Relaxed surfaces of Y5ON4 (I4/m)

Miller indices refer to the conventional cell with roughly a = 7.7 Å, c = 4.9 Å. A slab's termination, or an adsorbate's site, needn't be the most stable one. Unless it was free, the lattice is the bulk crystal's, which may come from another functional.

A (001) slab with Y10O2 beyond the crystal's formula (N12O5Y25), relaxed in r2SCAN:
42
Lattice="7.7063 0 0 0 7.7063 0 0 0 25.0351" pbc="T T F"
Y 0 0 7.802
Y 3.075 1.6 7.761
Y 6.106 3.075 7.761
O 3.853 3.853 7.795
Y 1.6 4.631 7.761
Y 4.631 6.106 7.761
N 3.09 1.561 10.028
N 6.145 3.09 10.028
N 1.561 4.617 10.028
N 4.617 6.145 10.028
O 0 0 10.084
Y 3.853 3.853 10.149
Y 5.368 0.766 10.152
Y 0.766 2.338 10.152
Y 6.94 5.368 10.152
Y 2.338 6.94 10.152
Y 0 0 12.518
N 5.398 0.764 12.518
Y 3.065 1.513 12.518
N 0.764 2.309 12.518
Y 6.194 3.065 12.518
O 3.853 3.853 12.518
Y 1.513 4.641 12.518
N 6.942 5.398 12.518
Y 4.641 6.194 12.518
N 2.309 6.942 12.518
Y 5.368 0.766 14.883
Y 0.766 2.338 14.883
Y 3.853 3.853 14.886
Y 6.94 5.368 14.883
Y 2.338 6.94 14.883
O 0 0 14.951
N 3.09 1.561 15.007
N 6.145 3.09 15.007
N 1.561 4.617 15.007
N 4.617 6.145 15.007
Y 0 0 17.233
O 3.853 3.853 17.24
Y 3.075 1.6 17.275
Y 6.106 3.075 17.275
Y 1.6 4.631 17.275
Y 4.631 6.106 17.275

A (001) slab with N2Y15O3 beyond the crystal's formula (N14O6Y30), relaxed in r2SCAN:
50
Lattice="7.7063 0 0 0 7.7063 0 0 0 27.4689" pbc="T T F"
Y 4.599 5.992 7.341
Y 3.092 1.512 7.738
Y 6.143 3.115 7.747
O 3.867 3.849 7.734
Y 1.635 4.664 7.739
Y 7.597 7.653 7.726
N 3.108 1.563 10.006
N 1.579 4.63 10.05
Y 5.391 0.791 10.089
Y 0.761 2.321 10.093
N 6.14 3.098 10.052
Y 3.842 3.817 10.101
Y 6.998 5.347 10.112
Y 2.268 6.967 10.09
O 7.662 7.679 10.124
Y 7.702 0.007 12.511
N 5.394 0.757 12.5
Y 3.064 1.503 12.534
N 0.767 2.303 12.502
Y 6.192 3.056 12.505
O 3.857 3.846 12.515
Y 1.533 4.637 12.506
N 6.94 5.407 12.527
N 2.3 6.948 12.504
Y 4.618 6.208 12.622
Y 6.941 5.351 14.847
Y 0.79 2.35 14.935
N 4.62 6.153 14.942
O 7.703 0.007 14.954
Y 5.367 0.797 14.964
N 3.087 1.55 14.967
N 6.166 3.097 14.969
Y 3.857 3.847 14.958
N 1.553 4.612 14.965
Y 2.32 6.922 14.963
O 3.898 3.88 17.344
Y 0.011 0.036 17.368
N 5.42 0.755 17.417
Y 3.092 1.532 17.375
Y 6.168 3.062 17.38
Y 1.585 4.593 17.379
Y 4.562 6.213 17.357
N 2.274 6.93 17.419
N 0.745 2.29 17.463
O 7.693 0.004 19.735
Y 5.417 0.739 19.722
Y 0.761 2.341 19.731
Y 3.963 3.906 19.743
Y 2.218 6.896 19.73
Y 6.961 5.568 20.128

A (001) slab with N2Y13O3 beyond the crystal's formula (N14O6Y28), relaxed in r2SCAN:
48
Lattice="7.7063 0 0 0 7.7063 0 0 0 27.4689" pbc="T T F"
Y 3.169 1.324 7.733
Y 6.005 3.373 7.706
Y 1.885 4.747 7.696
Y 7.441 7.636 7.684
O 3.747 3.491 7.781
N 3.116 1.509 10.016
N 6.126 3.144 9.993
N 1.616 4.629 9.993
Y 0.752 2.327 10.068
Y 3.82 3.757 10.13
Y 7.017 5.358 10.122
Y 2.25 6.96 10.14
O 7.634 7.695 10.073
Y 5.402 0.826 10.169
Y 7.7 0.012 12.512
N 5.393 0.767 12.515
Y 3.055 1.5 12.544
N 0.766 2.305 12.476
Y 6.2 3.072 12.509
O 3.859 3.834 12.53
Y 1.535 4.633 12.503
N 6.946 5.406 12.517
N 2.294 6.944 12.514
Y 4.615 6.197 12.627
Y 6.945 5.362 14.842
O 7.701 0.019 14.939
Y 0.798 2.353 14.925
Y 5.359 0.781 14.96
N 3.087 1.548 14.993
N 6.167 3.086 14.954
Y 3.859 3.841 14.957
N 1.559 4.615 14.955
N 4.613 6.154 14.952
Y 2.318 6.926 14.966
Y 0.033 0.096 17.339
Y 6.158 3.027 17.3
Y 1.603 4.599 17.328
Y 4.542 6.201 17.346
Y 3.101 1.526 17.401
O 3.926 3.865 17.396
N 5.434 0.709 17.475
N 0.737 2.344 17.452
N 2.238 6.931 17.476
O 0.106 0.362 19.688
Y 0.684 2.529 19.736
Y 5.555 0.48 19.763
Y 4.119 3.923 19.785
Y 1.969 6.813 19.773

A (001) slab with N2Y10O2 beyond the crystal's formula (N34O10Y50), relaxed in r2SCAN:
94
Lattice="7.7063 0 0 0 15.4127 0 0 0 25.0351" pbc="T T F"
N 5.399 0.754 7.709
Y 3.181 1.52 7.704
Y 6.08 3.018 7.701
O 3.854 3.838 7.72
Y 1.661 4.737 7.686
Y 4.594 6.302 7.71
N 2.338 6.944 7.709
Y 0.034 7.853 7.678
N 5.42 8.488 7.725
N 0.764 10.023 7.733
Y 1.462 12.226 7.731
N 6.917 13.112 7.731
Y 4.689 13.818 7.745
Y 7.566 15.316 7.661
Y 3.096 9.242 7.769
Y 6.164 10.77 7.777
O 3.842 11.545 7.769
N 3.081 1.546 10.006
N 6.16 3.085 9.998
N 1.558 4.637 9.994
N 4.632 6.172 10.019
O 0.008 7.725 10.046
N 1.545 12.326 10.043
N 4.611 13.844 10.046
Y 5.365 0.77 10.113
Y 0.789 2.338 10.106
Y 3.861 3.857 10.092
Y 6.927 5.359 10.128
Y 2.338 6.931 10.117
Y 5.375 8.494 10.126
N 3.083 9.262 10.056
N 6.155 10.789 10.067
Y 3.843 11.564 10.142
Y 6.924 13.069 10.145
O 7.691 15.387 10.056
Y 0.784 10.048 10.154
Y 2.332 14.629 10.16
Y 0 0 12.518
N 5.402 0.764 12.533
Y 3.068 1.514 12.499
N 0.769 2.306 12.472
Y 6.198 3.064 12.489
O 3.858 3.857 12.5
Y 1.517 4.641 12.489
N 6.939 5.4 12.474
Y 4.639 6.197 12.501
N 2.301 6.941 12.514
Y 0 7.706 12.518
N 5.406 8.472 12.521
Y 3.067 9.215 12.534
Y 6.189 10.772 12.546
O 3.848 11.556 12.535
Y 1.508 12.348 12.546
Y 4.638 13.898 12.536
N 2.304 14.648 12.502
N 0.767 10.013 12.561
N 6.937 13.107 12.563
Y 5.374 0.783 14.875
Y 0.783 2.344 14.89
Y 3.863 3.848 14.894
Y 6.923 5.364 14.881
Y 2.331 6.919 14.909
Y 5.368 8.482 14.919
Y 0.779 10.054 14.907
Y 3.845 11.556 14.943
Y 6.918 13.075 14.929
Y 2.342 14.643 14.922
O 0.015 0.025 14.979
N 3.095 1.569 14.989
N 6.161 3.086 14.992
N 1.551 4.624 14.969
N 4.623 6.15 14.979
O 7.698 7.688 14.989
N 3.074 9.241 15.016
N 6.149 10.775 15.042
N 1.547 12.327 15.037
N 4.626 13.867 15.029
Y 3.017 1.595 17.29
N 0.79 2.301 17.304
Y 6.245 3.187 17.304
O 3.865 3.867 17.267
Y 1.542 4.642 17.258
N 6.943 5.39 17.302
Y 4.611 6.171 17.267
N 2.286 6.925 17.31
N 5.368 8.469 17.326
Y 3.113 9.111 17.325
Y 6.045 10.675 17.349
O 3.852 11.575 17.315
Y 1.626 12.394 17.334
Y 4.525 13.893 17.331
N 2.307 14.659 17.326
Y 0.14 0.096 17.374
Y 7.672 7.56 17.357

A (001) slab with Y8O2 beyond the crystal's formula (N32O10Y48), relaxed in r2SCAN:
90
Lattice="7.7063 0 0 0 15.4127 0 0 0 25.0351" pbc="T T F"
Y 0 0 7.749
N 0.778 2.307 7.735
Y 6.172 2.903 7.748
O 3.824 3.846 7.739
Y 1.521 4.478 7.673
Y 4.692 6.041 7.678
Y 3.015 9.372 7.678
Y 6.186 10.935 7.673
O 3.882 11.567 7.739
Y 1.535 12.51 7.748
N 6.928 13.106 7.735
N 5.402 0.754 7.758
Y 3.06 1.468 7.782
Y 4.647 13.945 7.782
N 2.304 14.659 7.758
N 4.663 6.155 9.929
N 3.044 9.258 9.929
N 1.536 4.635 9.967
N 6.17 10.778 9.967
O 0 0 10.065
N 3.084 1.552 10.08
Y 0.782 2.345 10.137
N 6.159 3.065 10.057
Y 3.862 3.853 10.11
Y 6.958 5.396 10.14
Y 2.292 6.945 10.082
Y 5.414 8.467 10.082
Y 0.748 10.016 10.14
Y 3.844 11.559 10.11
N 1.548 12.348 10.057
Y 6.924 13.067 10.137
N 4.623 13.861 10.08
Y 5.352 0.779 10.165
Y 2.354 14.633 10.165
O 0 7.706 10.26
N 2.315 6.936 12.446
N 5.391 8.476 12.446
Y 0 0 12.516
Y 6.184 3.071 12.521
O 3.853 3.853 12.518
Y 1.522 4.636 12.514
N 6.936 5.394 12.485
Y 4.633 6.191 12.481
Y 0 7.706 12.52
Y 3.073 9.221 12.481
N 0.77 10.018 12.485
Y 6.184 10.777 12.514
O 3.853 11.559 12.518
Y 1.522 12.342 12.521
N 5.391 0.77 12.589
Y 3.073 1.515 12.554
N 0.77 2.312 12.55
N 6.936 13.101 12.55
Y 4.633 13.898 12.554
N 2.315 14.643 12.589
O 0 0 14.775
Y 0.748 2.31 14.895
Y 3.844 3.853 14.925
Y 6.924 5.361 14.898
Y 2.354 6.927 14.87
Y 5.352 8.486 14.87
Y 0.782 10.052 14.898
Y 3.862 11.56 14.925
Y 6.958 13.103 14.895
Y 5.414 0.761 14.953
N 1.548 4.641 14.978
N 4.623 6.154 14.956
O 0 7.706 14.971
N 3.084 9.258 14.956
N 6.159 10.771 14.978
Y 2.292 14.652 14.953
N 3.044 1.552 15.106
N 6.17 3.072 15.068
N 1.536 12.341 15.068
N 4.663 13.861 15.106
O 3.882 3.86 17.296
Y 1.535 4.804 17.287
N 6.928 5.399 17.3
Y 4.647 6.238 17.253
N 2.304 6.953 17.277
Y 0 7.706 17.286
N 5.402 8.46 17.277
Y 3.06 9.174 17.253
N 0.778 10.013 17.3
Y 6.172 10.609 17.287
O 3.824 11.552 17.296
Y 3.015 1.665 17.357
Y 6.186 3.229 17.362
Y 1.521 12.184 17.362
Y 4.692 13.747 17.357

A (001) slab with Y10O2 beyond the crystal's formula (N32O10Y50), relaxed in r2SCAN:
92
Lattice="10.8984 0 0 0 10.8984 0 0 0 25.0351" pbc="T T F"
Y 10.707 0.026 7.656
Y 4.514 2.193 7.71
N 9.813 2.156 7.731
Y 0.935 3.256 7.71
N 6.535 3.293 7.731
Y 5.641 5.423 7.656
Y 2.107 6.486 7.717
N 7.628 6.544 7.729
Y 9.69 7.593 7.733
Y 6.657 8.754 7.733
N 8.72 9.804 7.729
Y 3.342 9.861 7.717
O 5.47 0.035 7.75
Y 7.65 1.124 7.784
Y 8.697 4.325 7.784
O 10.877 5.414 7.75
N 4.365 2.185 10.011
N 1.084 3.264 10.011
N 2.161 6.518 9.989
N 9.813 7.624 10.036
N 6.535 8.724 10.036
N 3.288 9.83 9.989
Y 5.46 0.001 10.13
O 10.871 0 10.054
Y 2.204 1.107 10.135
N 7.623 1.086 10.07
Y 9.791 2.203 10.15
Y 6.557 3.246 10.15
Y 3.245 4.342 10.135
N 8.725 4.363 10.07
O 5.477 5.45 10.054
Y 10.888 5.449 10.13
Y 7.652 6.549 10.144
Y 4.343 7.647 10.124
Y 1.106 8.701 10.124
Y 8.696 9.799 10.144
Y 0 0 12.518
O 5.449 0 12.518
N 2.173 1.089 12.483
Y 7.659 1.1 12.54
Y 4.351 2.212 12.515
Y 1.098 3.237 12.515
Y 8.688 4.349 12.54
N 3.277 4.36 12.483
O 0 5.449 12.518
Y 5.449 5.449 12.518
Y 2.21 6.549 12.495
N 4.36 7.62 12.477
Y 9.8 7.662 12.52
N 1.089 8.728 12.477
Y 6.547 8.686 12.52
Y 3.239 9.798 12.495
N 9.81 2.171 12.558
N 6.538 3.279 12.558
N 7.622 6.538 12.552
N 8.726 9.81 12.552
Y 5.439 -0.001 14.906
Y 2.203 1.1 14.891
Y 9.792 2.197 14.911
Y 6.555 3.252 14.911
Y 3.246 4.349 14.891
Y 0.01 5.45 14.906
Y 7.653 6.556 14.9
Y 4.342 7.652 14.885
Y 1.107 8.695 14.885
Y 8.694 9.791 14.9
O 0.028 0 14.981
N 7.61 1.068 15.047
N 4.363 2.175 14.999
N 1.086 3.275 14.999
N 8.737 4.381 15.047
O 5.422 5.449 14.981
N 2.173 6.535 14.965
N 9.814 7.634 15.024
N 6.533 8.713 15.024
N 3.276 9.813 14.965
Y 7.556 1.037 17.318
N 2.179 1.094 17.306
Y 4.241 2.144 17.302
Y 1.208 3.305 17.302
N 3.27 4.355 17.306
Y 8.791 4.412 17.318
O 0.021 5.484 17.285
Y 2.201 6.573 17.251
N 4.363 7.606 17.304
Y 9.963 7.642 17.325
N 1.086 8.742 17.304
Y 6.385 8.706 17.325
Y 3.248 9.774 17.251
O 5.428 10.863 17.285
Y 5.258 5.476 17.379
Y 0.192 10.872 17.379

A (001) slab with N2Y13O3 beyond the crystal's formula (N30O10Y48), relaxed in r2SCAN:
88
Lattice="7.7063 0 0 0 15.4127 0 0 0 25.0351" pbc="T T F"
N 5.364 0.747 7.743
Y 3.114 1.419 7.742
Y 6.061 2.953 7.73
O 3.856 3.827 7.742
Y 1.621 4.652 7.696
Y 4.742 6.124 7.706
Y 3.017 9.356 7.692
Y 6.182 10.906 7.679
O 3.869 11.555 7.745
N 6.915 13.105 7.726
N 2.275 14.644 7.747
Y 7.64 15.305 7.702
Y 1.539 12.476 7.752
Y 4.615 13.904 7.784
N 3.048 9.256 9.944
N 6.156 3.064 10.041
N 1.551 4.652 9.956
N 4.673 6.172 9.952
N 6.169 10.768 9.971
Y 5.356 0.776 10.145
N 3.071 1.55 10.057
Y 3.861 3.851 10.104
Y 6.965 5.392 10.141
Y 2.311 6.961 10.112
Y 5.428 8.472 10.109
Y 0.751 10.012 10.148
Y 3.841 11.555 10.115
N 1.543 12.338 10.058
Y 6.916 13.058 10.134
N 4.614 13.851 10.074
Y 2.335 14.637 10.145
O 7.694 15.4 10.051
Y 0.776 2.351 10.155
O 0.006 7.71 10.281
Y 3.07 1.515 12.535
N 0.768 2.316 12.519
Y 6.178 3.069 12.51
O 3.853 3.853 12.518
Y 1.528 4.637 12.525
N 6.939 5.39 12.516
Y 4.636 6.191 12.5
N 2.319 6.941 12.468
Y 0.009 7.708 12.538
N 5.398 8.476 12.467
Y 3.079 9.223 12.5
N 0.773 10.021 12.491
Y 6.189 10.778 12.522
O 3.853 11.559 12.518
Y 1.517 12.341 12.513
N 6.933 13.098 12.544
Y 4.627 13.896 12.535
Y 7.697 15.411 12.497
N 5.387 0.766 12.567
N 2.309 14.643 12.568
O 7.7 15.409 14.754
Y 5.395 0.745 14.924
Y 0.741 2.315 14.894
Y 3.846 3.855 14.931
Y 6.93 5.356 14.881
Y 2.35 6.93 14.89
Y 5.371 8.482 14.89
Y 0.79 10.061 14.902
Y 3.865 11.564 14.92
Y 6.955 13.107 14.887
Y 2.278 14.647 14.926
N 1.55 4.642 14.994
N 4.635 6.156 14.978
O 0.012 7.719 14.984
N 3.093 9.268 14.961
N 6.163 10.781 14.977
N 3.033 1.534 15.083
N 6.155 3.054 15.079
N 1.537 12.351 15.064
N 4.658 13.863 15.091
Y 2.964 1.583 17.329
Y 6.085 3.055 17.339
O 3.851 3.879 17.293
Y 1.645 4.754 17.305
Y 4.592 6.287 17.293
N 2.342 6.959 17.292
Y 0.066 7.814 17.334
N 5.432 8.475 17.288
Y 3.091 9.215 17.251
N 0.792 10.014 17.31
Y 6.167 10.643 17.283
O 3.838 11.564 17.29
Y 4.69 13.763 17.343
Y 1.524 12.212 17.356

A (001) slab with N2Y15O3 beyond the crystal's formula (N30O10Y50), relaxed in r2SCAN:
90
Lattice="7.7063 0 0 0 15.4127 0 0 0 25.0351" pbc="T T F"
Y 0.029 7.885 7.639
N 5.39 0.746 7.742
Y 3.182 1.506 7.735
Y 6.097 2.967 7.737
O 3.884 3.761 7.749
Y 1.613 4.59 7.733
Y 4.632 6.094 7.731
Y 3.029 9.4 7.703
N 0.785 10.063 7.709
Y 6.217 10.9 7.735
Y 1.476 12.306 7.746
N 6.909 13.128 7.732
Y 7.57 15.328 7.684
O 3.843 11.564 7.758
Y 4.682 13.851 7.76
N 3.077 1.528 10.044
N 6.163 3.062 10.034
N 1.551 4.611 10.002
N 4.63 6.152 9.991
O 0.016 7.742 10.049
N 3.087 9.271 10.001
N 6.147 10.801 10.033
N 1.55 12.342 10.045
Y 3.86 3.836 10.122
Y 6.943 5.367 10.112
Y 2.342 6.928 10.12
Y 5.365 8.488 10.129
Y 0.773 10.053 10.119
Y 3.85 11.574 10.129
Y 6.927 13.083 10.147
N 4.613 13.859 10.06
O 7.691 15.405 10.075
Y 5.363 0.767 10.156
Y 0.784 2.322 10.165
Y 2.33 14.633 10.19
Y 3.068 1.52 12.541
N 0.767 2.305 12.534
Y 6.189 3.069 12.52
O 3.853 3.853 12.518
Y 1.517 4.637 12.515
N 6.94 5.401 12.501
Y 4.638 6.187 12.494
N 2.311 6.94 12.47
Y 0.01 7.71 12.483
N 5.405 8.473 12.494
Y 3.061 9.219 12.492
N 0.765 10.01 12.505
Y 6.202 10.779 12.507
O 3.853 11.559 12.518
Y 1.504 12.34 12.528
N 6.942 13.109 12.53
Y 4.645 13.899 12.543
N 2.301 14.646 12.541
N 5.396 0.767 12.565
Y 7.696 15.409 12.553
Y 5.376 8.486 14.845
Y 5.364 0.778 14.915
Y 0.763 2.339 14.923
Y 3.847 3.87 14.913
Y 6.922 5.384 14.87
Y 2.343 6.939 14.879
Y 0.779 10.036 14.888
Y 3.857 11.545 14.906
Y 6.934 13.066 14.916
Y 2.341 14.631 14.906
N 3.076 1.554 15.044
N 6.155 3.095 15.033
N 1.543 4.644 15.001
N 4.629 6.178 14.992
O 0.015 7.714 14.96
N 3.093 9.26 14.975
N 6.157 10.777 14.99
N 1.56 12.318 15.002
N 4.619 13.848 15.034
O 7.691 15.377 14.986
Y 3.074 1.613 17.304
Y 6.093 3.116 17.302
O 3.822 3.945 17.286
Y 1.609 4.739 17.298
Y 4.524 6.2 17.3
N 2.316 6.96 17.294
Y 3.025 9.268 17.275
N 0.798 9.991 17.303
Y 6.23 10.813 17.289
O 3.864 11.555 17.277
Y 1.489 12.219 17.301
N 6.922 13.056 17.326
Y 4.677 13.719 17.332
Y 0.136 7.791 17.351
Y 7.677 15.234 17.396

A (001) slab with N2Y5O beyond the crystal's formula (N18O5Y25), relaxed in r2SCAN:
48
Lattice="7.7063 0 0 0 7.7063 0 0 0 25.0351" pbc="T T F"
N 5.377 0.775 7.711
Y 3.154 1.445 7.701
Y 6.104 3.113 7.719
O 3.895 3.853 7.741
Y 1.545 4.74 7.708
N 6.955 5.426 7.711
N 2.294 6.925 7.713
Y 7.651 7.622 7.67
Y 4.642 6.194 7.754
N 3.082 1.553 10.023
N 6.161 3.083 10.023
N 1.55 4.621 10.024
N 4.622 6.154 10.043
O 7.704 7.704 10.045
Y 5.381 0.792 10.11
Y 3.84 3.849 10.109
Y 6.925 5.357 10.113
Y 2.338 6.934 10.111
Y 0.79 2.343 10.16
Y 0 0 12.518
N 5.406 0.764 12.517
Y 3.071 1.506 12.521
N 0.77 2.308 12.497
Y 6.189 3.061 12.517
O 3.853 3.853 12.518
Y 1.518 4.645 12.519
N 6.937 5.398 12.538
Y 4.635 6.201 12.515
N 2.3 6.942 12.518
Y 5.368 0.773 14.925
Y 0.781 2.349 14.922
Y 3.866 3.858 14.927
Y 6.917 5.364 14.875
Y 2.326 6.915 14.926
O 0.003 0.002 14.99
N 3.085 1.553 14.992
N 6.156 3.086 15.011
N 1.546 4.623 15.012
N 4.624 6.154 15.012
N 5.412 0.781 17.322
Y 3.064 1.512 17.281
N 0.751 2.28 17.324
Y 6.162 2.966 17.327
O 3.811 3.854 17.294
Y 1.603 4.593 17.316
Y 4.552 6.261 17.335
N 2.329 6.931 17.324
Y 0.055 0.084 17.365

A (001) slab with Y8O4 beyond the crystal's formula (N32O12Y48), relaxed in r2SCAN:
92
Lattice="10.8984 0 0 0 10.8984 0 0 0 27.4689" pbc="T T F"
Y 9.897 2.292 7.722
Y 6.451 3.157 7.722
Y 7.649 6.352 7.684
Y 8.698 9.996 7.684
O 10.444 0.242 7.765
O 5.904 5.207 7.765
Y 0.095 0.009 9.945
Y 5.355 5.441 9.945
N 7.64 6.52 9.929
N 8.708 9.827 9.929
N 9.854 2.242 9.979
N 6.493 3.207 9.979
Y 9.876 7.657 10.122
Y 6.471 8.69 10.122
N 2.19 1.095 10.202
Y 7.586 1.088 10.159
Y 4.267 2.154 10.153
Y 1.182 3.295 10.153
N 3.259 4.354 10.202
Y 8.761 4.362 10.159
Y 2.209 6.569 10.153
N 4.334 7.631 10.181
N 1.116 8.717 10.181
Y 3.241 9.778 10.153
O 0.045 5.499 10.287
O 5.404 10.849 10.287
O 10.894 0.014 12.48
Y 2.194 1.095 12.532
N 7.627 1.087 12.502
N 4.369 2.168 12.501
Y 9.793 2.208 12.506
Y 6.555 3.241 12.506
N 1.08 3.281 12.501
Y 3.255 4.354 12.532
N 8.72 4.362 12.502
O 5.454 5.435 12.48
N 2.176 6.539 12.49
Y 7.656 6.551 12.509
Y 4.363 7.647 12.53
N 9.798 7.631 12.468
Y 1.086 8.701 12.53
N 6.549 8.717 12.468
N 3.273 9.808 12.49
Y 8.692 9.797 12.509
Y 10.886 5.454 12.552
Y 5.461 10.893 12.552
Y 10.886 0.005 14.917
Y 4.363 2.198 14.939
Y 1.086 3.252 14.939
Y 5.461 5.444 14.917
Y 2.194 6.544 14.937
Y 3.255 9.803 14.937
N 2.176 1.09 14.979
Y 7.656 1.102 14.96
N 9.798 2.182 15.001
N 6.549 3.268 15.001
Y 8.692 4.347 14.96
N 3.273 4.359 14.979
O 10.894 5.463 14.989
N 7.627 6.536 14.967
N 4.369 7.617 14.968
Y 9.793 7.658 14.963
N 1.08 8.73 14.968
Y 6.555 8.69 14.963
N 8.72 9.812 14.967
O 5.454 10.884 14.989
O 0.045 0.049 17.182
O 5.404 5.4 17.182
Y 2.209 1.12 17.316
N 4.334 2.182 17.288
Y 9.876 2.208 17.347
Y 6.471 3.241 17.347
N 1.116 3.268 17.288
Y 3.241 4.329 17.316
N 2.19 6.544 17.267
Y 7.586 6.537 17.31
Y 4.267 7.604 17.315
Y 1.182 8.744 17.315
N 3.259 9.803 17.267
Y 8.761 9.811 17.31
N 7.64 1.071 17.54
N 8.708 4.378 17.54
Y 0.095 5.458 17.524
N 9.854 7.691 17.49
N 6.493 8.656 17.49
Y 5.355 10.89 17.524
O 10.444 5.692 19.704
Y 9.897 7.741 19.747
Y 6.451 8.607 19.747
O 5.904 10.656 19.704
Y 7.649 0.903 19.785
Y 8.698 4.546 19.785
